Relaxed point defects in ZnGa2SiAs4 (I-42m)

Each is one defect in a periodic cell, named by the atoms that it adds and removes. Nearby atoms may have rearranged, and its site needn't be the most stable one. Unless it was free, the lattice is the bulk crystal's, which may come from another functional.

One interstitial As atom (As25Ga12Si6Zn6, charge +2, atomic moments summing to 0.6 μB), relaxed in r2SCAN:
49
Lattice="2.8184 -8.4552 -5.5638 2.8184 8.4552 -5.5638 8.4552 -2.8184 5.5638" pbc="T T T"
Ga 5.704 -2.788 -8.297
Ga 8.353 -0.029 -8.236
As 7.057 -4.239 -6.872
As 4.306 -1.364 -6.905
As 9.919 -1.329 -6.914
As 6.976 1.412 -6.866
As 4.204 4.223 -6.914
Si 5.573 -5.507 -5.553
Zn 8.511 -2.797 -5.554
Zn 2.859 -8.395 -5.528
Si 5.647 0.007 -5.523
Zn 2.842 2.78 -5.528
Si 5.559 5.553 -5.538
As 4.211 -4.18 -4.194
As 9.976 -4.231 -4.228
As 7.049 -1.367 -4.205
As 12.679 -1.342 -4.204
As 4.279 1.353 -4.161
As 9.933 1.389 -4.221
As 7.012 4.254 -4.187
As 4.269 7.016 -4.209
As 6.736 -6.759 -3.974
Ga 2.816 -5.606 -2.767
Ga 8.557 -5.582 -2.76
Ga 5.713 -2.831 -2.807
Ga 11.357 -2.817 -2.784
Ga 8.58 -0.082 -2.831
Ga 2.763 -0.001 -2.835
Ga 5.618 2.816 -2.738
As 4.019 -1.629 -1.487
As 9.862 -7.08 -1.352
As 7.095 -4.197 -1.356
As 9.914 -1.468 -1.362
As 7.36 1.55 -1.44
As 9.938 4.309 -1.401
As 1.524 1.45 -1.297
Si 8.528 -2.852 -0.088
Si 8.495 -8.432 0.009
Zn 5.65 -5.633 0.017
Zn 11.274 -5.589 -0.029
Zn 4.568 0.012 0.013
Si 8.645 2.942 0.006
As 6.717 0.722 0.768
As 9.815 -4.2 1.32
As 7.331 -1.542 1.447
As 9.947 1.483 1.37
Ga 8.472 -5.629 2.78
Ga 5.602 -2.779 2.784
Ga 8.626 0.057 2.879

One interstitial As atom (As25Ga12Si6Zn6, charge -2, atomic moments summing to 0.5 μB), loosely relaxed in r2SCAN:
49
Lattice="2.8184 -8.4552 -5.5638 2.8184 8.4552 -5.5638 8.4552 -2.8184 5.5638" pbc="T T T"
Ga 5.551 -2.917 -8.552
As 6.921 -4.24 -7.023
As 4.374 4.26 -6.981
As 4.27 -1.421 -6.923
As 9.84 -1.329 -6.904
As 7.022 1.375 -6.86
Zn 8.098 -2.554 -5.784
Zn 3.151 2.517 -5.804
Si 5.65 -5.622 -5.607
Si 5.641 -0.021 -5.499
Zn 8.492 2.803 -5.518
Si 11.154 -0.093 -5.343
As 9.603 -3.921 -4.578
As 4.273 -4.28 -4.251
As 7.005 -6.948 -4.215
As 7.049 4.294 -4.169
As 4.28 7.043 -4.216
As 12.605 -1.45 -4.093
As 6.971 -1.317 -4.113
As 4.338 1.333 -4.144
As 9.832 1.342 -4.057
As 11.064 -5.87 -3.167
Ga 8.544 -5.547 -2.879
Ga 11.137 -2.984 -2.869
Ga 5.647 -8.386 -2.779
Ga 2.889 -5.681 -2.812
Ga 5.632 -2.86 -2.761
Ga 2.792 0 -2.76
Ga 11.259 2.819 -2.708
Ga 5.668 2.851 -2.732
Ga 8.472 5.681 -2.694
Ga 8.42 0.007 -2.617
As 9.838 -1.548 -1.361
As 1.414 1.491 -1.386
As 7.111 -4.221 -1.348
As 4.196 -1.452 -1.348
As 7.04 1.472 -1.261
As 9.807 4.183 -1.283
As 9.607 -7.301 -1.212
Zn 11.163 -5.746 -0.071
Zn 11.255 -11.226 0.006
Si 2.841 -2.808 0.028
Si 8.441 -2.829 0.041
Zn 5.601 0 0.047
Si 8.415 2.815 0.12
As 10.201 1.205 0.899
As 9.816 -4.223 1.372
As 7.092 -1.421 1.382
Ga 8.584 0.116 2.625

One interstitial Zn atom (As24Ga12Si6Zn7, charge +2), relaxed in r2SCAN:
49
Lattice="2.8184 -8.4552 -5.5638 2.8184 8.4552 -5.5638 8.4552 -2.8184 5.5638" pbc="T T T"
Ga 5.748 -2.797 -8.363
Ga 8.434 -0.02 -8.337
Ga 5.62 2.833 -8.334
As 7.012 -4.296 -6.908
As 9.894 -1.402 -6.934
As 4.342 -1.307 -6.937
As 6.998 1.368 -6.933
As 4.241 4.266 -6.922
Si 5.594 -5.659 -5.588
Zn 8.365 -2.754 -5.603
Zn 2.885 2.74 -5.602
Zn 8.438 2.803 -5.581
Si 11.202 -0.052 -5.503
Si 5.683 0.049 -5.485
As 6.958 -7.059 -4.263
As 4.282 7.022 -4.26
As 4.238 -4.281 -4.243
As 9.914 -4.269 -4.239
As 6.996 -1.375 -4.167
As 12.672 -1.36 -4.23
As 4.261 1.36 -4.171
As 9.877 1.375 -4.207
As 7.002 4.25 -4.228
Ga 8.322 -5.671 -2.83
Ga 5.593 -2.839 -2.796
Ga 11.3 -2.713 -2.776
Ga 2.803 -0.042 -2.797
Ga 8.446 0.013 -2.775
Ga 5.648 2.826 -2.789
Zn 11.254 -5.649 -2.641
As 9.72 -7.183 -1.411
As 7.045 -4.205 -1.382
As 4.174 -1.468 -1.38
As 1.429 1.41 -1.387
As 7.053 1.431 -1.374
As 9.841 4.199 -1.407
As 9.8 -1.436 -1.347
Si 8.46 2.818 -0.101
Zn 11.25 -5.657 -0.004
Si 8.441 -2.855 -0.034
Si 2.822 -2.835 -0.014
Zn 5.607 -0.021 -0.043
Zn 11.254 5.621 -0.026
As 9.815 -4.21 1.317
As 7.038 -1.493 1.281
As 9.812 1.444 1.334
Ga 8.404 -0.136 2.743
Ga 8.459 -5.649 2.762
Ga 5.624 -2.837 2.751

One interstitial Ga atom (As24Ga13Si6Zn6, charge +3), loosely relaxed in r2SCAN:
49
Lattice="2.8184 -8.4552 -5.5638 2.8184 8.4552 -5.5638 8.4552 -2.8184 5.5638" pbc="T T T"
Ga 5.806 -2.792 -8.349
Ga 8.43 -0.025 -8.327
Ga 5.615 2.846 -8.327
As 4.367 -1.279 -6.952
As 7.033 -4.308 -6.884
As 9.916 -1.395 -6.933
As 6.992 1.37 -6.935
As 4.236 4.281 -6.92
Si 5.58 -5.665 -5.59
Zn 8.359 -2.715 -5.619
Zn 2.929 2.714 -5.628
Zn 8.431 2.806 -5.582
Si 11.194 -0.047 -5.476
Si 5.703 0.071 -5.453
As 6.938 -7.078 -4.279
As 4.292 7.027 -4.266
As 4.237 -4.278 -4.248
As 9.938 -4.293 -4.212
As 7.006 -1.371 -4.159
As 12.688 -1.347 -4.236
As 4.26 1.359 -4.156
As 9.868 1.388 -4.205
As 6.994 4.244 -4.229
Ga 8.266 -5.692 -2.836
Ga 5.589 -2.832 -2.801
Ga 11.313 -2.655 -2.766
Ga 2.8 -0.052 -2.798
Ga 8.448 0.027 -2.774
Ga 5.655 2.824 -2.786
Ga 8.434 5.599 -2.815
Ga 11.282 -5.638 -2.632
As 9.697 -7.203 -1.442
As 7.033 -4.204 -1.388
As 4.171 -1.473 -1.386
As 1.427 1.4 -1.39
As 7.047 1.422 -1.372
As 9.85 4.203 -1.415
As 9.785 -1.422 -1.333
Zn 5.6 -0.029 -0.052
Si 8.466 2.815 -0.13
Zn 11.243 -5.66 0.006
Si 8.432 -2.863 -0.04
Si 2.828 -2.834 -0.015
Zn 11.252 5.616 -0.025
As 9.811 -4.208 1.307
As 7.014 -1.514 1.266
As 9.797 1.454 1.361
Ga 8.378 -0.194 2.74
Ga 8.459 -5.647 2.755

One interstitial Ga atom (As24Ga13Si6Zn6, charge +1), relaxed in r2SCAN:
49
Lattice="2.8184 -8.4552 -5.5638 2.8184 8.4552 -5.5638 8.4552 -2.8184 5.5638" pbc="T T T"
Zn 5.642 0.002 -11.069
Ga 5.682 -2.788 -8.309
Ga 8.463 0.004 -8.299
As 7.034 -4.255 -6.902
As 4.291 -1.347 -6.915
As 9.927 -1.345 -6.896
As 7.027 1.395 -6.899
As 4.273 4.286 -6.92
Zn 2.858 -2.782 -5.563
Zn 8.468 -2.79 -5.571
Zn 2.861 2.821 -5.576
Si 5.661 -5.607 -5.541
Si 5.661 0.015 -5.55
Si 11.294 0.018 -5.518
Zn 8.432 2.821 -5.511
Si 5.629 5.64 -5.542
As 6.989 -6.969 -4.168
As 4.275 -4.257 -4.215
As 9.923 -4.196 -4.189
As 7.027 -1.368 -4.206
As 12.678 -1.344 -4.18
As 4.28 1.379 -4.208
As 9.919 1.396 -4.197
As 7.013 4.295 -4.183
As 4.29 7.024 -4.186
Ga 2.846 -5.61 -2.758
Ga 5.637 -2.804 -2.807
Ga 11.311 -2.776 -2.751
Ga 2.82 0.008 -2.812
Ga 8.49 -0.008 -2.806
Ga 5.628 2.849 -2.792
Ga 8.382 -5.486 -2.658
As 4.132 -1.493 -1.422
As 7.135 1.483 -1.424
As 9.884 4.243 -1.369
As 9.838 -7.057 -1.306
As 7.007 -4.107 -1.271
As 9.845 -1.422 -1.349
As 1.522 1.387 -1.272
Zn 5.545 -0.075 -0.157
Si 8.485 -2.789 0.006
Si 8.524 2.87 -0.005
As 9.84 -4.178 1.336
As 7.114 -1.447 1.372
Ga 6.949 1.321 1.404
As 9.917 1.449 1.374
Ga 8.479 -5.615 2.781
Ga 5.637 -2.791 2.807
Ga 8.592 -0.06 2.901

One interstitial Ga atom (As24Ga13Si6Zn6, charge +2, atomic moments summing to 0.6 μB), relaxed in r2SCAN:
49
Lattice="2.8184 -8.4552 -5.5638 2.8184 8.4552 -5.5638 8.4552 -2.8184 5.5638" pbc="T T T"
Zn 5.646 0.016 -11.074
Ga 5.666 -2.778 -8.311
Ga 8.451 -0.02 -8.289
As 7.031 -4.241 -6.911
As 9.912 -1.363 -6.885
As 4.292 -1.349 -6.907
As 7.029 1.395 -6.906
As 4.272 4.28 -6.921
Zn 2.865 -2.778 -5.56
Zn 8.447 -2.797 -5.555
Si 5.666 0.02 -5.551
Zn 2.86 2.817 -5.578
Si 5.672 -5.592 -5.549
Si 11.276 0.002 -5.521
Zn 8.438 2.81 -5.521
Si 5.63 5.631 -5.54
As 4.273 -4.264 -4.209
As 9.934 -4.229 -4.21
As 7.023 -1.357 -4.196
As 12.672 -1.349 -4.189
As 4.289 1.385 -4.207
As 9.915 1.395 -4.198
As 7.021 4.283 -4.189
As 4.287 7.023 -4.199
As 6.996 -6.968 -4.144
Ga 2.839 -5.62 -2.758
Ga 5.636 -2.8 -2.81
Ga 11.321 -2.795 -2.755
Ga 2.828 0.014 -2.819
Ga 8.498 -0.014 -2.793
Ga 5.623 2.852 -2.781
Ga 8.433 5.663 -2.756
Ga 8.373 -5.489 -2.647
As 4.136 -1.489 -1.411
As 9.861 -1.428 -1.359
As 7.134 1.485 -1.391
As 9.906 4.266 -1.397
As 9.83 -7.058 -1.317
As 7.011 -4.098 -1.268
As 1.533 1.398 -1.277
Zn 5.529 -0.091 -0.112
Si 8.553 2.904 -0.05
Si 8.5 -2.777 0
As 9.834 -4.174 1.341
As 7.123 -1.438 1.398
Ga 6.948 1.322 1.388
As 9.884 1.47 1.35
Ga 8.486 -5.627 2.776
Ga 8.59 -0.056 2.912

One interstitial Si atom (As24Ga12Si7Zn6, charge +4), relaxed in r2SCAN:
49
Lattice="2.8184 -8.4552 -5.5638 2.8184 8.4552 -5.5638 8.4552 -2.8184 5.5638" pbc="T T T"
Ga 5.81 -2.743 -8.246
As 7.064 -4.296 -6.882
As 4.255 -1.409 -6.914
As 9.854 -1.302 -6.917
As 6.985 1.382 -6.938
As 4.264 4.3 -6.95
Zn 8.455 -2.762 -5.568
Si 5.634 0.007 -5.6
Zn 2.919 2.841 -5.587
Zn 8.443 2.772 -5.603
Si 5.631 5.635 -5.559
Si 5.662 -5.648 -5.529
Zn 2.85 -2.861 -5.542
As 4.265 7.033 -4.25
As 7.029 -6.995 -4.17
As 4.291 -4.276 -4.211
As 9.85 -4.186 -4.18
As 6.944 -1.385 -4.232
As 12.68 -1.3 -4.224
As 4.218 1.3 -4.217
As 9.923 1.405 -4.233
As 7.03 4.239 -4.246
Ga 8.454 -0.009 -2.975
Ga 11.455 -2.869 -2.906
Ga 5.497 2.873 -2.928
Ga 5.602 -8.418 -2.799
Ga 2.838 -5.6 -2.772
Ga 8.475 -5.633 -2.768
Ga 5.644 -2.853 -2.781
Ga 2.804 -0.056 -2.755
Ga 11.254 2.825 -2.776
Ga 8.272 5.59 -2.663
As 7.056 -4.243 -1.377
As 4.205 -1.493 -1.375
As 9.756 -1.495 -1.362
As 9.858 4.267 -1.385
As 9.813 -7.057 -1.325
As 1.507 1.422 -1.327
As 7.159 1.476 -1.329
Zn 11.259 -11.233 0.009
Si 8.449 -8.439 0.003
Si 8.462 -2.992 0.011
Zn 5.513 -0.011 0.007
Si 8.472 -0.007 -0.007
Si 8.452 3.003 0.011
As 9.865 -4.26 1.372
As 7.16 -1.491 1.355
As 9.748 1.507 1.365
Ga 8.457 -0.015 2.977

One interstitial Si atom (As24Ga12Si7Zn6, charge +2), loosely relaxed in r2SCAN:
49
Lattice="2.8184 -8.4552 -5.5638 2.8184 8.4552 -5.5638 8.4552 -2.8184 5.5638" pbc="T T T"
Zn 5.632 -0.001 -11.085
Ga 5.667 -2.781 -8.321
Ga 8.451 -0.032 -8.302
As 7.023 -4.252 -6.924
As 4.281 -1.356 -6.92
As 9.897 -1.369 -6.888
As 7.025 1.393 -6.926
As 4.253 4.261 -6.934
Si 5.668 -5.618 -5.581
Zn 2.845 -2.791 -5.578
Zn 8.442 -2.811 -5.565
Si 5.664 0.008 -5.571
Zn 2.849 2.8 -5.58
Si 11.264 0.002 -5.533
Zn 8.426 2.809 -5.529
Si 5.604 5.604 -5.549
As 7.012 -6.968 -4.152
As 4.264 -4.295 -4.239
As 9.917 -4.225 -4.208
As 7.015 -1.371 -4.21
As 12.656 -1.357 -4.206
As 4.284 1.366 -4.22
As 9.902 1.395 -4.204
As 7.007 4.273 -4.19
As 4.28 7.014 -4.209
Ga 2.822 -5.633 -2.778
Ga 5.625 -2.832 -2.845
Ga 11.31 -2.799 -2.769
Ga 2.801 0.002 -2.849
Ga 8.487 -0.027 -2.807
Ga 5.607 2.836 -2.789
Ga 8.408 -5.478 -2.66
Ga 8.416 5.65 -2.746
As 4.086 -1.545 -1.466
As 9.852 -1.432 -1.371
As 7.127 1.471 -1.384
As 9.877 4.237 -1.38
As 9.816 -7.069 -1.338
As 6.996 -4.113 -1.292
As 1.515 1.376 -1.296
Zn 5.458 -0.149 -0.186
Si 8.474 -2.777 -0.032
Si 8.523 2.87 -0.007
As 9.804 -4.179 1.316
Si 6.855 1.216 1.312
As 7.105 -1.425 1.39
As 9.895 1.449 1.354
Ga 8.468 -5.627 2.775
Ga 8.6 -0.028 2.9

One interstitial Si atom (As24Ga12Si7Zn6, charge +3, atomic moments summing to 0.6 μB), relaxed in r2SCAN:
49
Lattice="2.8184 -8.4552 -5.5638 2.8184 8.4552 -5.5638 8.4552 -2.8184 5.5638" pbc="T T T"
Ga 5.762 -2.754 -8.263
As 7.043 -4.28 -6.892
As 4.255 -1.395 -6.914
As 9.86 -1.324 -6.91
As 6.995 1.382 -6.934
As 4.267 4.287 -6.944
Zn 2.82 -8.433 -5.56
Zn 8.448 -2.779 -5.563
Si 5.636 0.012 -5.59
Zn 2.907 2.835 -5.582
Zn 8.442 2.796 -5.593
Si 5.658 -5.642 -5.537
Zn 2.847 -2.853 -5.547
As 7.019 -6.999 -4.179
As 4.288 -4.273 -4.21
As 9.866 -4.21 -4.191
As 6.953 -1.388 -4.23
As 12.679 -1.325 -4.227
As 4.233 1.33 -4.22
As 9.924 1.402 -4.241
As 7.02 4.257 -4.239
As 4.268 7.022 -4.234
Ga 8.453 -0.001 -2.955
Ga 11.414 -2.865 -2.883
Ga 5.53 2.878 -2.892
Ga 5.61 -8.432 -2.789
Ga 2.835 -5.61 -2.779
Ga 8.472 -5.639 -2.777
Ga 5.637 -2.84 -2.775
Ga 2.816 -0.03 -2.771
Ga 11.266 2.818 -2.778
Ga 8.316 5.594 -2.68
As 7.065 -4.231 -1.378
As 4.195 -1.474 -1.375
As 9.798 -1.494 -1.375
As 7.111 1.492 -1.363
As 9.858 4.241 -1.376
As 9.813 -7.06 -1.325
As 1.5 1.42 -1.328
Si 8.454 -8.451 0.001
Si 8.461 -2.961 0.013
Si 2.813 -2.815 0
Zn 5.526 -0.003 0.001
Si 8.455 -0.005 -0.015
Si 8.456 2.961 0.009
As 9.863 -4.244 1.37
As 7.113 -1.5 1.38
As 9.791 1.496 1.382
Ga 8.456 -0.016 2.958

One interstitial Si atom (As24Ga12Si7Zn6, charge +1, atomic moments summing to 0.5 μB), loosely relaxed in r2SCAN:
49
Lattice="2.8184 -8.4552 -5.5638 2.8184 8.4552 -5.5638 8.4552 -2.8184 5.5638" pbc="T T T"
Ga 5.721 -2.786 -8.307
Ga 8.451 0.02 -8.327
As 7.022 -4.265 -6.883
As 4.296 -1.36 -6.926
As 9.9 -1.342 -6.912
As 7.015 1.398 -6.912
As 4.26 4.275 -6.931
Si 5.587 -5.587 -5.562
Zn 8.472 -2.803 -5.576
Si 5.661 0.008 -5.56
Zn 2.865 2.808 -5.59
Zn 14.07 -2.837 -5.536
Si 11.277 0.013 -5.543
Zn 8.428 2.818 -5.522
Si 5.611 5.62 -5.54
As 6.955 -6.947 -4.215
As 4.216 -4.24 -4.234
As 9.925 -4.22 -4.2
As 7.022 -1.382 -4.22
As 12.66 -1.355 -4.206
As 4.267 1.364 -4.224
As 9.91 1.393 -4.2
As 7.003 4.281 -4.177
As 4.286 7.034 -4.201
Ga 2.82 -5.622 -2.778
Ga 5.63 -2.83 -2.83
Ga 11.315 -2.8 -2.767
Ga 2.791 0.007 -2.835
Ga 8.492 -0.043 -2.811
Ga 5.589 2.832 -2.785
Ga 8.402 -5.524 -2.727
Ga 8.444 5.652 -2.737
As 4.1 -1.525 -1.451
As 9.821 -7.065 -1.356
As 9.858 -1.44 -1.36
As 7.127 1.459 -1.416
As 7.019 -4.144 -1.314
As 1.481 1.384 -1.297
As 9.833 4.195 -1.34
Zn 5.449 -0.099 -0.173
Zn 11.277 -5.593 -0.029
Si 8.486 -2.806 -0.026
Si 8.479 2.767 0.079
As 9.81 -4.191 1.322
Si 6.893 1.16 1.286
As 7.116 -1.442 1.354
As 9.976 1.444 1.389
Ga 8.455 -5.609 2.794
Ga 8.62 -0.017 2.865

As in place of one Zn atom (As25Ga12Si6Zn5, charge +3), relaxed in r2SCAN:
48
Lattice="2.8184 -8.4552 -5.5638 2.8184 8.4552 -5.5638 8.4552 -2.8184 5.5638" pbc="T T T"
Ga 5.548 -2.847 -8.299
As 6.981 -4.289 -6.937
As 4.25 -1.382 -6.889
As 9.856 -1.392 -6.948
As 7.004 1.377 -6.868
As 4.259 4.239 -6.921
Zn 8.421 -2.833 -5.569
Zn 2.822 2.795 -5.561
Si 5.644 -5.616 -5.486
Si 5.627 -0.014 -5.532
As 7.037 -7.007 -4.21
As 9.87 -4.268 -4.213
As 4.262 -4.243 -4.194
As 7.017 -1.379 -4.21
As 12.613 -1.362 -4.163
As 9.921 1.34 -4.206
As 4.259 1.38 -4.198
As 6.982 4.279 -4.194
As 4.271 6.984 -4.178
Ga 5.645 -8.364 -2.753
Ga 8.435 -5.621 -2.762
Ga 5.663 -2.814 -2.778
Ga 2.85 -0.076 -2.819
Ga 8.464 -0.021 -2.792
Ga 5.628 2.811 -2.771
Ga 2.899 -5.615 -2.741
Ga 11.23 -2.904 -2.739
As 9.822 -7.072 -1.366
As 4.23 -1.431 -1.365
As 9.846 -1.435 -1.367
As 1.48 1.474 -1.408
As 7.128 1.476 -1.389
As 9.8 4.149 -1.405
As 7.075 -4.187 -1.347
Si 8.429 -8.447 -0.074
Si 2.855 -2.826 -0.072
Zn 11.266 -5.661 0.002
Zn 5.652 -5.621 0.012
Si 8.475 -2.826 -0.022
Zn 5.662 0.028 -0.017
Si 8.431 2.793 0.076
As 9.835 -4.198 1.329
As 7.096 -1.446 1.307
As 9.835 1.413 1.36
Ga 8.535 -5.674 2.735
Ga 5.614 -2.742 2.726
Ga 8.374 0.016 2.752
As 8.447 -2.817 5.547

Zn in place of one As atom (As23Ga12Si6Zn7, charge +1), loosely relaxed in r2SCAN:
48
Lattice="2.8184 -8.4552 -5.5638 2.8184 8.4552 -5.5638 8.4552 -2.8184 5.5638" pbc="T T T"
Ga 5.621 -2.78 -8.345
As 7.012 -4.24 -6.966
As 9.805 -1.343 -6.962
As 4.265 -1.355 -6.893
Zn 6.875 1.233 -6.908
As 4.284 4.159 -6.941
Si 5.646 -5.623 -5.651
Zn 8.415 -2.81 -5.565
Si 5.611 5.604 -5.593
Zn 2.808 2.783 -5.535
Si 5.593 0 -5.415
As 7.06 -6.97 -4.327
As 4.296 -4.229 -4.306
As 9.915 -4.236 -4.241
As 12.618 -1.395 -4.219
As 9.86 1.255 -4.227
As 6.933 4.189 -4.24
As 4.258 7.01 -4.232
As 6.975 -1.434 -4.148
As 4.159 1.32 -4.12
Ga 2.88 -5.593 -2.955
Ga 5.671 -8.328 -2.93
Ga 8.479 -5.635 -2.848
Ga 5.603 -2.851 -2.767
Ga 11.27 -2.826 -2.756
Ga 8.417 -0.073 -2.751
Ga 11.237 2.748 -2.822
Ga 5.579 2.759 -2.767
Ga 8.404 5.597 -2.825
Ga 2.732 -0.041 -2.738
As 9.812 -7.094 -1.405
As 7.106 -4.211 -1.406
As 4.152 -1.484 -1.364
As 1.39 1.445 -1.356
As 7.074 1.426 -1.369
As 9.811 4.164 -1.382
As 9.825 -1.47 -1.328
Si 8.443 -8.48 -0.068
Zn 11.22 -5.626 -0.061
Zn 5.646 -0.061 -0.06
Si 8.444 -2.846 0.006
Si 8.444 2.805 -0.012
Zn 11.24 5.616 -0.017
Zn 5.827 -5.498 0.136
As 7.053 -1.479 1.34
As 9.832 1.457 1.346
As 9.794 -4.241 1.358
Ga 8.444 -0.011 2.744

Zn in place of one As atom (As23Ga12Si6Zn7, charge -1), loosely relaxed in r2SCAN:
48
Lattice="2.8184 -8.4552 -5.5638 2.8184 8.4552 -5.5638 8.4552 -2.8184 5.5638" pbc="T T T"
Zn 5.631 0.009 -11.066
Ga 5.641 -2.765 -8.339
As 9.937 -1.42 -6.971
As 7.006 -4.252 -6.936
As 4.257 -1.352 -6.904
Zn 6.871 1.272 -6.934
As 4.237 4.311 -6.947
Si 5.642 -5.622 -5.567
Zn 8.447 -2.798 -5.578
Si 11.294 -0.064 -5.601
Zn 2.848 2.83 -5.567
Si 5.581 5.667 -5.563
Si 5.633 0.007 -5.479
As 7.056 -7.007 -4.273
As 4.248 -4.245 -4.256
As 9.874 1.286 -4.255
As 6.953 4.196 -4.276
As 9.933 -4.239 -4.236
As 6.972 -1.43 -4.166
As 12.679 -1.308 -4.165
As 4.192 1.325 -4.162
As 4.326 7.087 -4.12
Ga 8.491 -5.642 -2.851
Ga 5.604 -2.857 -2.784
Ga 11.316 -2.795 -2.791
Ga 8.436 -0.055 -2.788
Ga 5.588 2.782 -2.785
Ga 11.223 2.803 -2.808
Ga 2.919 -5.609 -2.684
Ga 2.765 -0.012 -2.743
Ga 5.739 -8.277 -2.626
As 9.817 -7.092 -1.384
As 7.12 -4.202 -1.406
As 4.173 -1.465 -1.359
As 9.85 -1.445 -1.357
As 7.098 1.441 -1.389
As 9.838 4.195 -1.356
As 1.416 1.449 -1.332
Zn 5.652 -0.016 -0.05
Zn 5.756 -5.605 -0.012
Zn 11.26 -5.635 -0.04
Si 8.474 -2.826 -0.016
Si 8.463 2.818 -0.016
As 9.808 -4.213 1.35
As 7.09 -1.464 1.326
As 9.843 1.461 1.35
Ga 5.64 -2.874 2.731
Ga 8.463 0.001 2.772

Zn in place of one As atom (As23Ga12Si6Zn7, charge -3), relaxed in r2SCAN:
48
Lattice="2.8184 -8.4552 -5.5638 2.8184 8.4552 -5.5638 8.4552 -2.8184 5.5638" pbc="T T T"
Ga 5.625 -2.774 -8.366
Ga 8.339 0.128 -8.241
Ga 5.743 2.718 -8.25
As 6.997 -4.275 -6.964
As 9.876 -1.382 -7.006
As 4.267 4.267 -6.985
As 4.207 -1.405 -6.911
Zn 6.949 1.336 -6.86
Zn 8.402 2.72 -5.692
Si 5.632 -5.631 -5.571
Zn 8.438 -2.798 -5.606
Si 11.218 -0.062 -5.592
Si 5.647 0.007 -5.593
Zn 2.864 2.83 -5.584
Si 5.591 5.598 -5.565
Zn 14.045 -2.84 -5.515
As 7.03 4.221 -4.26
As 7.001 -7.031 -4.246
As 4.236 -4.275 -4.24
As 9.897 -4.262 -4.24
As 6.953 -1.424 -4.199
As 12.645 -1.318 -4.216
As 4.213 1.303 -4.198
As 9.885 1.37 -4.245
As 4.297 7.022 -4.213
Ga 8.429 -5.639 -2.824
Ga 5.632 -2.878 -2.78
Ga 11.311 -2.808 -2.812
Ga 2.778 -0.011 -2.756
Ga 8.451 -0.031 -2.843
Ga 5.614 2.798 -2.844
Ga 11.24 2.779 -2.776
Ga 8.412 5.607 -2.795
As 9.774 -7.113 -1.381
As 4.171 -1.488 -1.36
As 9.855 -1.427 -1.38
As 7.073 1.423 -1.403
As 9.81 4.182 -1.364
As 7.087 -4.223 -1.335
As 1.399 1.437 -1.339
Zn 11.231 -5.676 -0.038
Si 8.48 -2.823 -0.043
Zn 5.623 -0.013 -0.033
Si 8.436 2.803 -0.026
As 7.077 -1.481 1.324
As 9.818 1.441 1.337
As 9.801 -4.213 1.353
Ga 8.43 -0.013 2.768

Zn in place of one As atom (As23Ga12Si6Zn7, charge +2, atomic moments summing to 0.6 μB), relaxed in r2SCAN:
48
Lattice="2.8184 -8.4552 -5.5638 2.8184 8.4552 -5.5638 8.4552 -2.8184 5.5638" pbc="T T T"
Ga 5.623 -2.816 -8.351
As 7.014 -4.251 -6.954
Zn 6.87 1.233 -6.953
As 4.262 -1.374 -6.914
As 9.833 -1.383 -6.936
As 4.255 4.192 -6.929
Si 5.644 -5.64 -5.638
Zn 8.426 -2.839 -5.558
Si 5.617 5.615 -5.6
Si 5.547 -0.062 -5.417
As 7.055 -6.973 -4.291
As 4.3 -4.239 -4.288
As 9.912 -4.253 -4.224
As 7.001 -1.417 -4.166
As 12.626 -1.406 -4.219
As 9.862 1.276 -4.234
As 6.939 4.207 -4.246
As 4.245 7.01 -4.231
As 4.183 1.347 -4.146
Ga 2.803 -5.542 -2.953
Ga 5.737 -8.44 -2.935
Ga 8.479 -5.635 -2.821
Ga 5.597 -2.833 -2.775
Ga 11.253 -2.826 -2.759
Ga 2.738 -0.041 -2.751
Ga 8.422 -0.043 -2.75
Ga 5.6 2.773 -2.767
Ga 11.231 2.772 -2.825
Ga 8.427 5.589 -2.832
As 9.811 -7.102 -1.395
As 7.1 -4.191 -1.413
As 4.161 -1.461 -1.367
As 1.401 1.447 -1.367
As 7.072 1.439 -1.363
As 9.813 4.169 -1.373
As 9.821 -1.459 -1.339
Si 8.445 -8.478 -0.056
Zn 5.651 -0.051 -0.051
Zn 11.207 -5.645 -0.035
Si 8.443 -2.829 0.001
Zn 11.248 -0.026 0.023
Si 8.447 2.808 -0.005
Zn 11.25 5.622 -0.027
Zn 5.811 -5.494 0.12
As 9.794 -4.225 1.348
As 7.055 -1.469 1.342
As 9.822 1.448 1.347
Ga 8.441 -0.011 2.749

Zn in place of one As atom (As23Ga12Si6Zn7, charge -2, atomic moments summing to 0.5 μB), loosely relaxed in r2SCAN:
48
Lattice="2.8184 -8.4552 -5.5638 2.8184 8.4552 -5.5638 8.4552 -2.8184 5.5638" pbc="T T T"
Zn 5.629 -0.002 -11.064
Ga 5.64 -2.757 -8.343
Ga 5.748 2.806 -8.238
As 9.919 -1.396 -6.975
As 4.254 4.3 -6.957
As 7.009 -4.257 -6.946
As 4.239 -1.369 -6.894
Zn 6.924 1.319 -6.9
Si 5.645 -5.621 -5.566
Zn 8.45 -2.795 -5.585
Si 11.268 -0.055 -5.585
Zn 2.859 2.827 -5.579
Si 5.594 5.64 -5.556
Si 5.654 0.018 -5.532
As 7.04 -7.01 -4.255
As 9.885 1.341 -4.25
As 7.002 4.218 -4.26
As 4.257 -4.251 -4.241
As 9.923 -4.242 -4.225
As 6.972 -1.42 -4.176
As 12.68 -1.304 -4.184
As 4.212 1.322 -4.176
As 4.327 7.062 -4.154
Ga 8.468 -5.636 -2.825
Ga 5.63 -2.861 -2.772
Ga 11.329 -2.791 -2.796
Ga 8.453 -0.031 -2.814
Ga 5.612 2.798 -2.808
Ga 11.234 2.799 -2.788
Ga 8.446 5.6 -2.806
Ga 2.782 -0.005 -2.746
Ga 5.651 -8.294 -2.642
As 9.807 -7.098 -1.373
As 7.109 -4.211 -1.359
As 4.18 -1.469 -1.352
As 9.85 -1.437 -1.368
As 7.1 1.443 -1.388
As 9.833 4.196 -1.35
As 1.417 1.45 -1.333
Zn 5.647 -5.691 -0.098
Zn 11.256 -5.65 -0.029
Si 8.48 -2.823 -0.019
Zn 5.648 -0.006 -0.038
Si 8.46 2.819 -0.008
As 7.092 -1.464 1.332
As 9.848 1.457 1.348
As 9.812 -4.208 1.36
Ga 8.459 0.005 2.774
